Relaxed structures from a DFT study of N at the coincidence interface of Ru(0001) with O-terminated α-quartz SiO2(0001)

They can include metastable forms and reference structures, such as a clean host or a free molecule. Learned potentials proposed many of the starting structures, and made any amorphous part.

A periodic cell (O48Ru91Si20), relaxed in r2SCAN with the first 25 atoms held:
159
Lattice="9.4652 2.342 0 -6.7608 7.0261 0 0.3336 -0.0335 25.4261" pbc="T T T"
Si 2.09 1.326 21.896
Si 6.592 3.058 21.914
Si 3.557 6.033 21.892
Si -1.089 5.077 21.99
O 6.552 4.449 22.728
O 3.452 4.636 22.679
O 1.813 2.608 22.83
O -4.709 7.048 22.891
O 6.249 1.89 23.028
O -1.665 6.231 23.013
O 3.222 7.204 22.991
O -0.812 3.856 23.058
Ru -3.401 7.061 24.588
Ru -0.599 7.055 24.646
Ru 7.449 2.318 24.739
Ru -0.624 2.4 24.715
Ru 2.076 2.408 24.726
Ru 4.856 2.367 24.683
Ru -1.95 4.682 24.677
Ru 0.694 4.678 24.705
Ru 3.458 4.68 24.659
Ru 6.185 4.686 24.655
Ru 2.101 7.044 24.679
Ru -5.979 7.071 24.673
Ru 4.692 7.06 24.674
Ru 1.754 0.823 1.291
Ru -2.327 3.168 1.302
Ru 0.392 3.164 1.325
Ru 3.107 3.17 1.306
Ru 5.796 3.191 1.315
Ru 8.514 3.167 1.297
Ru -3.67 5.527 1.265
Ru -0.97 5.53 1.287
Ru 1.744 5.51 1.279
Ru 4.454 5.515 1.281
Ru -2.31 7.849 1.28
Ru 0.391 7.853 1.33
Ru 3.078 7.86 1.312
Ru -0.976 2.378 3.449
Ru 1.743 2.379 3.437
Ru 4.432 2.378 3.436
Ru -2.337 4.725 3.424
Ru 0.387 4.728 3.428
Ru 3.086 4.722 3.442
Ru 5.778 4.732 3.441
Ru -6.381 7.072 3.44
Ru -3.672 7.066 3.43
Ru -0.975 7.066 3.431
Ru 1.731 7.056 3.439
Ru 4.44 7.062 3.43
Ru 7.144 2.389 3.451
Ru 1.725 0.804 5.578
Ru -2.338 3.147 5.573
Ru 0.37 3.147 5.576
Ru 3.076 3.15 5.58
Ru 5.774 3.145 5.584
Ru 8.482 3.143 5.58
Ru -3.69 5.49 5.571
Ru -0.983 5.489 5.57
Ru 1.722 5.486 5.576
Ru 4.426 5.49 5.579
Ru -2.334 7.83 5.581
Ru 0.367 7.831 5.573
Ru 3.075 7.828 5.585
Ru -0.999 2.347 7.707
Ru 1.708 2.344 7.711
Ru 4.415 2.348 7.733
Ru 7.116 2.355 7.725
Ru -2.343 4.689 7.709
Ru 0.358 4.691 7.704
Ru 3.075 4.7 7.725
Ru 5.762 4.688 7.723
Ru -6.403 7.042 7.711
Ru -3.702 7.038 7.708
Ru -0.994 7.034 7.707
Ru 1.711 7.04 7.71
Ru 4.414 7.023 7.712
Ru -2.364 3.097 9.842
Ru 0.341 3.103 9.841
Ru -3.705 5.471 9.83
Ru -0.999 5.469 9.844
Ru 1.718 5.46 9.85
Ru 3.055 7.791 9.822
Ru 1.721 0.779 9.857
Ru 3.049 3.133 9.86
Ru 5.749 3.107 9.884
Ru 8.445 3.122 9.855
Ru 4.406 5.436 9.899
Ru -2.364 7.783 9.868
Ru 0.34 7.806 9.862
Ru -2.378 4.613 11.839
Ru 0.366 4.643 11.841
Ru -6.476 6.979 11.832
Ru -0.993 2.328 11.898
Ru 1.696 2.326 11.884
Ru 4.376 2.281 11.897
Ru -3.758 6.941 11.937
Ru -1.019 6.989 11.927
Ru 1.674 6.986 11.879
Ru 4.393 7.079 11.871
Ru 7.14 2.314 11.985
Ru 2.987 4.637 11.984
Ru 5.75 4.731 12.021
O 5.543 1.536 13.537
O 0.498 6.487 13.544
O -3.03 3.683 13.556
O 4.328 3.74 13.554
O 1.628 4.184 13.613
O 2.108 9.101 13.641
O -4.473 5.835 13.689
O -0.888 2.306 13.858
Si -0.332 1.008 14.636
Si 4.798 2.552 14.601
Si -3.651 4.762 14.607
Si 1.154 5.424 14.59
O 1.228 1.284 14.987
O -2.435 5.445 15.423
O 2.359 6.165 15.356
O 3.681 1.799 15.502
O 5.898 3.206 15.551
O 0.112 4.909 15.692
O 4.924 6.286 15.663
O 8.444 2.985 16.054
Si 2.24 1.512 16.218
Si -1.294 4.961 16.466
Si 3.536 6.175 16.457
Si 6.974 2.724 16.646
O -0.02 8.199 17.017
O 1.841 2.788 17.132
O -1.578 3.492 17.071
O -4.58 7.253 17.211
O 3.484 4.804 17.299
O 3.413 7.414 17.471
O -1.27 6.005 17.692
O 6.733 3.621 17.956
Si 2.471 3.874 18.149
Si -5.435 6.338 18.258
Si -0.685 7.394 18.255
Si -2.158 2.728 18.372
O 1.277 4.733 18.825
O 4.872 1.203 18.907
O 9.468 2.377 18.87
O 6.098 5.926 18.984
O 3.283 3.199 19.352
O 0.437 7.128 19.385
O -1.008 2.431 19.473
O -4.412 5.901 19.452
Si 1.165 5.834 20.012
Si -0.416 1.042 20.072
Si 4.31 2.188 20.053
Si -3.608 4.673 20.15
O 2.628 6.191 20.57
O 5.489 3.034 20.738
O 0.977 1.373 20.766
O -2.159 5.028 20.78
O 3.543 1.335 21.183
O 8.02 2.776 21.17
O 0.335 5.343 21.304
O 5.035 6.376 21.361

A periodic cell (NO48Ru90Si20), relaxed in r2SCAN with the first 25 atoms held:
159
Lattice="9.4652 2.342 0 -6.7608 7.0261 0 0.3336 -0.0335 25.4261" pbc="T T T"
Si 2.09 1.326 21.896
Si 6.592 3.058 21.914
Si 3.557 6.033 21.892
Si -1.089 5.077 21.99
O 6.552 4.449 22.728
O 3.452 4.636 22.679
O 1.813 2.608 22.83
O -4.709 7.048 22.891
O 6.249 1.89 23.028
O -1.665 6.231 23.013
O 3.222 7.204 22.991
O -0.812 3.856 23.058
Ru -3.401 7.061 24.588
Ru -0.599 7.055 24.646
Ru 7.449 2.318 24.739
Ru -0.624 2.4 24.715
Ru 2.076 2.408 24.726
Ru 4.856 2.367 24.683
Ru -1.95 4.682 24.677
Ru 0.694 4.678 24.705
Ru 3.458 4.68 24.659
Ru 6.185 4.686 24.655
Ru 2.101 7.044 24.679
Ru -5.979 7.071 24.673
Ru 4.692 7.06 24.674
Ru 1.763 0.826 1.292
Ru -2.318 3.171 1.306
Ru 0.401 3.169 1.327
Ru 3.115 3.175 1.309
Ru 5.806 3.195 1.321
Ru 8.522 3.17 1.301
Ru -3.66 5.532 1.267
Ru -0.962 5.534 1.289
Ru 1.752 5.513 1.281
Ru 4.462 5.519 1.282
Ru -2.3 7.853 1.284
Ru 0.4 7.857 1.332
Ru 3.087 7.864 1.314
Ru 1.762 2.389 3.441
Ru 4.453 2.388 3.434
Ru -2.315 4.735 3.428
Ru 0.409 4.738 3.433
Ru 5.8 4.741 3.446
Ru -6.359 7.081 3.446
Ru -3.65 7.073 3.438
Ru -0.954 7.075 3.444
Ru 1.753 7.065 3.441
Ru 4.461 7.073 3.431
Ru -0.955 2.388 3.456
Ru 7.168 2.399 3.457
Ru 3.107 4.733 3.45
Ru 1.761 0.82 5.577
Ru -2.306 3.162 5.582
Ru 0.406 3.163 5.587
Ru 3.107 3.168 5.582
Ru 5.812 3.164 5.596
Ru 8.516 3.159 5.585
Ru -3.658 5.509 5.582
Ru -0.95 5.506 5.581
Ru 1.757 5.503 5.586
Ru 4.46 5.508 5.577
Ru -2.301 7.844 5.586
Ru 0.401 7.847 5.573
Ru 3.11 7.844 5.6
Ru -0.952 2.371 7.712
Ru 1.759 2.365 7.726
Ru 4.464 2.373 7.708
Ru 7.156 2.372 7.739
Ru -2.295 4.714 7.71
Ru 0.397 4.716 7.712
Ru 3.125 4.725 7.744
Ru 5.803 4.706 7.743
Ru 4.47 7.049 7.726
Ru -6.345 7.065 7.72
Ru -3.643 7.061 7.737
Ru -0.949 7.056 7.73
Ru 1.751 7.061 7.718
Ru 0.4 3.134 9.832
Ru 8.518 3.149 9.837
Ru 1.78 5.484 9.843
Ru 3.111 7.803 9.82
Ru 1.79 0.785 9.893
Ru -2.319 3.118 9.851
Ru 5.825 3.148 9.93
Ru 3.081 3.176 9.873
Ru -3.643 5.504 9.864
Ru -0.953 5.503 9.882
Ru 4.459 5.466 9.919
Ru -2.304 7.784 9.904
Ru 0.397 7.815 9.892
N 4.421 2.34 10.974
Ru 0.45 4.68 11.833
Ru -6.402 6.994 11.827
Ru 1.703 2.348 11.9
Ru -0.895 2.36 11.877
Ru 7.319 2.368 11.945
Ru -2.318 4.584 11.872
Ru 1.74 6.997 11.876
Ru 4.465 7.132 11.876
Ru 5.831 4.778 12.041
Ru -0.843 6.989 12.044
Ru 3.027 4.699 12.085
Ru -3.679 6.935 12.067
O 4.375 3.654 13.322
O -2.22 7.956 13.301
O -2.901 3.687 13.631
O 0.536 6.843 13.645
O 2.145 9.136 13.617
O 1.592 4.434 13.657
O -4.555 5.714 13.718
O -0.701 2.354 13.831
Si 4.594 2.299 14.237
Si -0.29 1.019 14.635
Si -3.744 4.642 14.644
Si 1.033 5.639 14.636
O 6.052 2.56 14.911
O 1.251 1.195 15.084
O 3.615 2.024 15.511
O -0.157 5.059 15.531
O 4.76 5.984 15.466
O -2.748 5.421 15.647
O 2.166 6.257 15.584
O 8.371 3.006 15.989
Si 2.234 1.633 16.277
Si 6.848 2.601 16.326
Si -1.434 4.991 16.496
Si 3.509 6.181 16.464
O -1.593 3.489 17.047
O -0.031 8.167 16.996
O 1.758 2.953 17.09
O 3.731 7.545 17.262
O 6.371 3.699 17.424
O -4.482 7.488 17.4
O 3.416 4.949 17.482
O -1.296 6.002 17.74
Si 2.405 3.925 18.207
Si 7.171 4.904 18.17
Si -5.262 6.356 18.27
Si -0.686 7.4 18.254
O 4.893 1.229 18.911
O 1.189 4.701 18.937
O 6.079 5.757 18.989
O 2.824 9.169 18.985
O -1.158 2.046 19.198
O 3.238 3.167 19.344
O -4.223 5.835 19.403
O 0.453 7.153 19.372
Si 4.3 2.197 20.047
Si -0.411 0.895 20.052
Si -3.551 4.55 20.122
Si 1.149 5.871 20.053
O 2.635 6.198 20.566
O 5.485 3.045 20.734
O 0.929 1.406 20.778
O -2.094 4.881 20.754
O 3.535 1.331 21.174
O 8.023 2.721 21.199
O 0.34 5.453 21.379
O 5.037 6.365 21.35

A periodic cell (NO48Ru91Si20), relaxed in r2SCAN with the first 25 atoms held:
160
Lattice="9.4652 2.342 0 -6.7608 7.0261 0 0.3336 -0.0335 25.4261" pbc="T T T"
Si 2.09 1.326 21.896
Si 6.592 3.058 21.914
Si 3.557 6.033 21.892
Si -1.089 5.077 21.99
O 6.552 4.449 22.728
O 3.452 4.636 22.679
O 1.813 2.608 22.83
O -4.709 7.048 22.891
O 6.249 1.89 23.028
O -1.665 6.231 23.013
O 3.222 7.204 22.991
O -0.812 3.856 23.058
Ru -3.401 7.061 24.588
Ru -0.599 7.055 24.646
Ru 7.449 2.318 24.739
Ru -0.624 2.4 24.715
Ru 2.076 2.408 24.726
Ru 4.856 2.367 24.683
Ru -1.95 4.682 24.677
Ru 0.694 4.678 24.705
Ru 3.458 4.68 24.659
Ru 6.185 4.686 24.655
Ru 2.101 7.044 24.679
Ru -5.979 7.071 24.673
Ru 4.692 7.06 24.674
Ru 1.767 0.842 1.288
Ru -2.316 3.186 1.3
Ru 0.405 3.186 1.323
Ru 3.12 3.189 1.304
Ru 5.811 3.212 1.308
Ru 8.524 3.185 1.296
Ru -3.658 5.546 1.263
Ru -0.957 5.55 1.284
Ru 1.754 5.529 1.278
Ru 4.465 5.533 1.278
Ru -2.297 7.869 1.276
Ru 0.403 7.873 1.326
Ru 3.09 7.881 1.307
Ru 0.409 0.091 3.435
Ru -0.948 2.424 3.439
Ru 1.772 2.423 3.428
Ru 4.463 2.424 3.434
Ru 7.174 2.434 3.448
Ru -2.311 4.771 3.414
Ru 0.415 4.774 3.42
Ru 3.114 4.77 3.43
Ru 5.806 4.776 3.44
Ru -3.642 7.11 3.418
Ru -0.948 7.112 3.429
Ru 1.761 7.103 3.43
Ru 4.47 7.108 3.423
Ru 1.775 0.877 5.569
Ru -2.292 3.225 5.569
Ru 0.419 3.222 5.562
Ru 3.119 3.224 5.567
Ru 5.823 3.223 5.579
Ru 8.534 3.221 5.57
Ru -3.643 5.566 5.57
Ru -0.94 5.561 5.559
Ru 1.765 5.563 5.569
Ru 4.47 5.57 5.572
Ru -2.29 7.9 5.57
Ru 0.413 7.901 5.568
Ru 3.123 7.905 5.573
Ru 0.435 0.117 7.711
Ru 7.184 2.449 7.687
Ru -0.93 2.458 7.679
Ru 1.778 2.45 7.7
Ru 4.479 2.454 7.699
Ru -2.278 4.797 7.714
Ru 0.408 4.798 7.699
Ru 3.13 4.803 7.689
Ru 5.824 4.802 7.704
Ru -3.626 7.133 7.713
Ru -0.938 7.134 7.693
Ru 1.765 7.144 7.703
Ru 4.477 7.131 7.712
Ru 1.816 0.893 9.844
Ru -2.28 3.234 9.836
Ru 0.435 3.221 9.81
Ru 5.842 3.228 9.796
Ru 3.133 3.261 9.831
Ru 8.541 3.258 9.811
Ru 1.773 5.59 9.816
Ru 0.396 7.91 9.832
Ru 3.128 7.917 9.818
Ru -3.638 5.578 9.851
Ru -0.945 5.602 9.874
Ru 4.467 5.573 9.866
Ru -2.257 7.926 9.867
Ru 0.391 0.104 11.816
Ru 0.471 4.754 11.82
Ru 1.71 7.16 11.849
Ru 1.849 2.448 11.893
Ru -0.862 2.478 11.854
Ru 4.438 2.498 11.898
Ru 7.28 2.455 11.892
Ru -2.328 4.733 11.896
Ru 3.009 4.844 11.902
Ru 5.837 4.906 11.941
Ru -3.54 7.125 11.899
Ru 4.438 7.202 11.899
Ru -0.925 7.047 12.14
N 5.892 3.268 12.894
O 8.835 2.214 13.53
O 3.243 2.46 13.65
O -3.043 3.697 13.609
O 1.579 4.647 13.6
O 0.491 6.998 13.652
O -2.279 7.228 13.721
O -0.833 2.461 13.784
O -4.959 5.419 13.846
Si -0.549 1.103 14.603
Si 0.922 5.744 14.627
Si 4.114 1.52 14.663
Si -3.984 4.463 14.711
O 0.89 1.313 15.271
O 5.364 2.356 15.26
O -0.313 5.081 15.425
O 4.609 5.762 15.605
O 7.887 3.018 15.746
O -2.95 5.186 15.722
O 2.025 6.311 15.652
O 3.332 1.061 15.991
Si 6.506 2.519 16.378
Si 1.823 1.053 16.542
Si -1.545 4.87 16.452
Si 3.276 5.762 16.515
O -1.573 3.359 17.043
O 2.948 4.251 16.971
O -5.259 6.636 17.144
O -0.071 8.098 17.068
O 6.222 3.637 17.519
O 1.599 2.167 17.696
O -1.382 5.888 17.693
O 3.422 6.651 17.858
Si 2.276 3.523 18.248
Si 7.19 4.769 18.176
Si -0.743 7.249 18.261
Si 3.858 8.095 18.436
O 1.194 4.477 18.988
O -1.909 8.092 18.974
O -1.106 1.793 19.096
O 6.196 5.633 19.093
O 3.397 3.213 19.347
O 0.418 6.939 19.331
O 2.654 8.771 19.263
O -4.293 5.657 19.382
Si 1.168 5.712 20.04
Si -0.4 0.74 20.096
Si 4.348 2.142 20.056
Si -3.524 4.464 20.152
O 2.635 6.119 20.564
O 0.976 1.315 20.718
O 5.572 2.975 20.682
O -2.094 4.911 20.757
O 3.555 1.36 21.22
O 8.072 2.749 21.326
O 0.364 5.374 21.396
O 5.057 6.326 21.393

A slab (NO48Ru91Si20), relaxed in r2SCAN with the first 25 atoms held:
160
Lattice="9.4652 2.342 0 -6.7608 7.0261 0 0 0 37.14" pbc="T T F"
Si 2.09 1.326 15.209
Si 6.592 3.058 15.228
Si 3.557 6.033 15.206
Si -1.089 5.077 15.303
O 6.552 4.449 16.041
O 3.452 4.636 15.992
O 1.813 2.608 16.143
O -4.709 7.048 16.205
O 6.249 1.89 16.342
O -1.665 6.231 16.326
O 3.222 7.204 16.305
O -0.812 3.856 16.372
Ru -3.401 7.061 17.901
Ru -0.624 2.4 18.028
Ru 2.076 2.408 18.04
Ru 4.856 2.367 17.996
Ru -1.95 4.682 17.99
Ru 0.694 4.678 18.018
Ru 3.458 4.68 17.973
Ru 6.185 4.686 17.969
Ru 2.101 7.044 17.993
Ru -5.979 7.071 17.987
Ru -0.599 7.055 17.959
Ru 4.692 7.06 17.988
Ru 7.449 2.318 18.052
O 5.398 5.579 5.169
O -0.872 1.513 6.286
N 5.382 5.713 6.3
O 0.751 4.682 6.4
O 1.147 6.043 6.571
O -4.115 4.875 6.66
O -1.342 2.749 7.142
O 2.76 4.021 7.849
Si -0.663 1.466 7.906
Si 1.502 5.121 7.944
Si -3.867 5.255 8.234
O -4.457 6.707 8.484
O 0.747 1.592 8.576
O -2.284 5.158 8.581
O 5.313 3.336 8.742
O 7.871 2.828 8.762
Si 3.716 3.302 8.908
O 2.259 6.296 8.876
O 0.294 4.741 8.97
O 3.407 1.775 9.217
O 4.902 6.414 9.185
Si 1.964 1.009 9.521
Si 6.531 2.732 9.643
Si -1.153 4.812 9.658
Si 3.489 6.113 9.868
O -0.369 8.235 10.151
O -1.438 3.362 10.339
O 3.393 4.394 10.3
O 1.628 2.429 10.726
O -5.026 7.025 10.788
O -1.237 5.891 10.874
O 6.606 3.621 10.989
O 3.347 6.936 11.234
Si -0.758 7.321 11.429
Si 2.337 3.58 11.505
Si -2.152 2.606 11.565
Si -5.618 6.024 11.85
O 1.363 4.686 12.152
O -3.299 3.513 12.252
O -1.934 8.046 12.267
O 0.454 7.078 12.489
O 2.523 9.012 12.511
O 3.41 3.203 12.64
O -1.088 2.169 12.703
O -4.441 5.769 12.94
Si 4.352 2.111 13.347
Si 1.17 5.856 13.261
Si -0.43 0.91 13.464
Si -3.58 4.52 13.478
O 2.589 6.239 13.923
O 0.999 1.359 14.041
O 5.591 2.935 13.98
O -2.161 4.913 14.128
O 3.56 1.368 14.54
O 0.293 5.409 14.558
O 8.095 2.793 14.697
O 5.055 6.194 14.672
Ru -0.61 0.801 20.037
Ru 2.095 0.801 20.029
Ru -1.985 3.145 20.042
Ru 3.448 3.147 20.047
Ru -3.328 5.505 20.005
Ru -0.628 5.506 20.025
Ru 2.084 5.487 20.019
Ru 4.795 5.493 20.021
Ru -1.967 7.826 20.02
Ru 3.42 7.838 20.049
Ru 0.734 3.143 20.063
Ru 6.14 3.169 20.056
Ru 0.733 7.832 20.069
Ru -0.624 2.371 22.185
Ru 2.092 2.371 22.174
Ru 4.784 2.37 22.171
Ru 7.498 2.381 22.186
Ru -1.984 4.718 22.159
Ru 0.739 4.719 22.169
Ru 3.438 4.716 22.176
Ru 6.129 4.725 22.176
Ru 2.084 7.048 22.174
Ru -6.028 7.063 22.179
Ru -3.32 7.057 22.165
Ru -0.623 7.057 22.17
Ru 4.791 7.055 22.167
Ru -0.618 0.813 24.32
Ru 2.087 0.81 24.323
Ru -1.971 3.155 24.32
Ru 0.731 3.155 24.322
Ru 3.437 3.156 24.319
Ru 6.139 3.154 24.325
Ru -3.326 5.498 24.317
Ru -0.622 5.495 24.313
Ru 2.085 5.495 24.32
Ru 4.787 5.499 24.319
Ru -1.973 7.837 24.321
Ru 0.731 7.838 24.32
Ru 3.437 7.836 24.323
Ru -0.62 2.375 26.457
Ru 2.085 2.375 26.454
Ru 4.79 2.374 26.454
Ru 7.493 2.373 26.457
Ru -1.971 4.717 26.451
Ru 0.731 4.716 26.451
Ru 3.437 4.716 26.457
Ru 6.141 4.717 26.451
Ru -6.027 7.059 26.455
Ru -3.323 7.057 26.453
Ru -0.62 7.057 26.451
Ru 2.085 7.059 26.452
Ru 4.788 7.059 26.453
Ru -0.619 0.812 28.59
Ru 2.085 0.813 28.59
Ru -1.972 3.155 28.59
Ru 0.734 3.155 28.591
Ru 3.437 3.154 28.59
Ru 6.141 3.156 28.591
Ru -3.323 5.497 28.591
Ru -0.62 5.497 28.59
Ru 2.084 5.497 28.589
Ru 4.79 5.497 28.589
Ru -1.971 7.838 28.591
Ru 0.733 7.838 28.59
Ru 3.437 7.839 28.592
Ru -0.621 2.376 30.637
Ru 2.085 2.377 30.638
Ru 4.79 2.376 30.637
Ru 7.494 2.375 30.638
Ru -1.97 4.719 30.637
Ru 0.733 4.714 30.637
Ru 3.437 4.718 30.639
Ru 6.141 4.715 30.637
Ru -6.028 7.06 30.638
Ru -3.323 7.059 30.637
Ru -0.621 7.06 30.637
Ru 2.088 7.06 30.637
Ru 4.787 7.059 30.638

A slab (O48Ru91Si20), relaxed in r2SCAN with the first 25 atoms held:
159
Lattice="9.4652 2.342 0 -6.7608 7.0261 0 0 0 37.14" pbc="T T F"
Si 2.09 1.326 15.209
Si 6.592 3.058 15.228
Si 3.557 6.033 15.206
Si -1.089 5.077 15.303
O 6.552 4.449 16.041
O 3.452 4.636 15.992
O 1.813 2.608 16.143
O -4.709 7.048 16.205
O 6.249 1.89 16.342
O -1.665 6.231 16.326
O 3.222 7.204 16.305
O -0.812 3.856 16.372
Ru -3.401 7.061 17.901
Ru -0.624 2.4 18.028
Ru 2.076 2.408 18.04
Ru 4.856 2.367 17.996
Ru -1.95 4.682 17.99
Ru 0.694 4.678 18.018
Ru 3.458 4.68 17.973
Ru 6.185 4.686 17.969
Ru 2.101 7.044 17.993
Ru -5.979 7.071 17.987
Ru -0.599 7.055 17.959
Ru 4.692 7.06 17.988
Ru 7.449 2.318 18.052
O -0.905 1.03 6.283
O 0.783 5.084 6.358
O 5.532 6.332 6.577
O 6.103 5.133 6.777
O 1.305 6.336 6.814
O -0.996 2.394 7.036
Si 8.297 3.34 7.893
O 2.503 3.919 7.896
Si 1.409 5.144 8.017
O -4.965 5.849 8.128
Si -3.991 4.569 8.167
O 2.482 1.314 8.254
O 6.892 2.896 8.467
O -2.524 5.004 8.622
O 0.055 4.712 8.817
O -0.005 0.544 8.881
Si 2.882 2.733 8.902
Si -5.181 7.216 8.954
O 4.827 5.824 9.161
O 2.154 6.064 9.187
O 4.447 2.704 9.299
Si -1.303 4.678 9.632
Si 5.976 2.583 9.764
Si 3.479 5.97 10.068
O 1.974 2.897 10.263
O -1.542 3.201 10.265
O -0.453 8.119 10.29
O -4.769 7.118 10.525
O -1.358 5.737 10.862
O 6.353 3.583 10.976
O 3.535 7.258 10.988
O 3.512 4.765 11.128
Si -2.303 2.523 11.524
Si -0.666 7.058 11.482
Si 2.546 3.582 11.606
Si -5.414 6.219 11.713
O -3.342 3.546 12.217
O 0.724 6.645 12.196
O 3.463 2.54 12.386
O 2.712 9.185 12.363
O -1.204 2.115 12.642
O 1.389 4.149 12.589
O -1.565 7.673 12.67
O -4.283 5.907 12.838
Si 1.238 5.599 13.304
Si -0.429 0.939 13.424
Si 4.468 1.866 13.418
Si -3.56 4.579 13.438
O 2.637 6.133 13.885
O 5.525 2.944 14.014
O 0.966 1.415 14.069
O -2.118 4.869 14.099
O 3.588 1.285 14.63
O 8.063 2.742 14.605
O 0.294 5.497 14.614
O 5.038 6.321 14.645
Ru -0.611 0.801 20.037
Ru 2.095 0.801 20.029
Ru -1.986 3.145 20.042
Ru 3.448 3.147 20.046
Ru -3.328 5.505 20.004
Ru -0.628 5.506 20.025
Ru 2.084 5.486 20.019
Ru 4.794 5.492 20.019
Ru -1.967 7.825 20.02
Ru 3.419 7.838 20.049
Ru 0.734 3.143 20.063
Ru 6.14 3.169 20.056
Ru 0.732 7.831 20.069
Ru -0.624 2.37 22.185
Ru 2.091 2.37 22.174
Ru 4.784 2.37 22.171
Ru 7.498 2.381 22.186
Ru -1.985 4.718 22.159
Ru 0.738 4.718 22.169
Ru 3.438 4.716 22.175
Ru 6.129 4.725 22.176
Ru 2.083 7.048 22.174
Ru -6.029 7.063 22.179
Ru -3.32 7.057 22.165
Ru -0.624 7.057 22.17
Ru 4.79 7.054 22.167
Ru -0.618 0.812 24.32
Ru 2.087 0.81 24.323
Ru -1.972 3.155 24.32
Ru 0.731 3.155 24.322
Ru 3.437 3.155 24.319
Ru 6.139 3.153 24.324
Ru -3.327 5.498 24.316
Ru -0.623 5.495 24.313
Ru 2.084 5.495 24.32
Ru 4.787 5.499 24.319
Ru -1.973 7.836 24.321
Ru 0.731 7.838 24.319
Ru 3.437 7.836 24.323
Ru -0.621 2.374 26.456
Ru 2.084 2.374 26.454
Ru 4.789 2.373 26.453
Ru 7.492 2.373 26.457
Ru -1.972 4.717 26.451
Ru 0.73 4.716 26.451
Ru 3.437 4.716 26.457
Ru 6.14 4.717 26.451
Ru -6.028 7.058 26.455
Ru -3.324 7.057 26.453
Ru -0.62 7.057 26.451
Ru 2.085 7.058 26.451
Ru 4.788 7.058 26.453
Ru -0.62 0.812 28.589
Ru 2.085 0.813 28.59
Ru -1.972 3.155 28.59
Ru 0.733 3.155 28.591
Ru 3.436 3.154 28.59
Ru 6.141 3.156 28.59
Ru -3.323 5.497 28.591
Ru -0.62 5.497 28.59
Ru 2.084 5.497 28.589
Ru 4.79 5.496 28.589
Ru -1.971 7.838 28.591
Ru 0.733 7.838 28.59
Ru 3.437 7.838 28.591
Ru -0.621 2.376 30.637
Ru 2.084 2.377 30.638
Ru 4.789 2.375 30.637
Ru 7.493 2.375 30.637
Ru -1.971 4.718 30.637
Ru 0.732 4.714 30.637
Ru 3.436 4.718 30.639
Ru 6.141 4.715 30.637
Ru -6.029 7.059 30.637
Ru -3.324 7.059 30.637
Ru -0.621 7.06 30.637
Ru 2.087 7.06 30.637
Ru 4.787 7.059 30.638
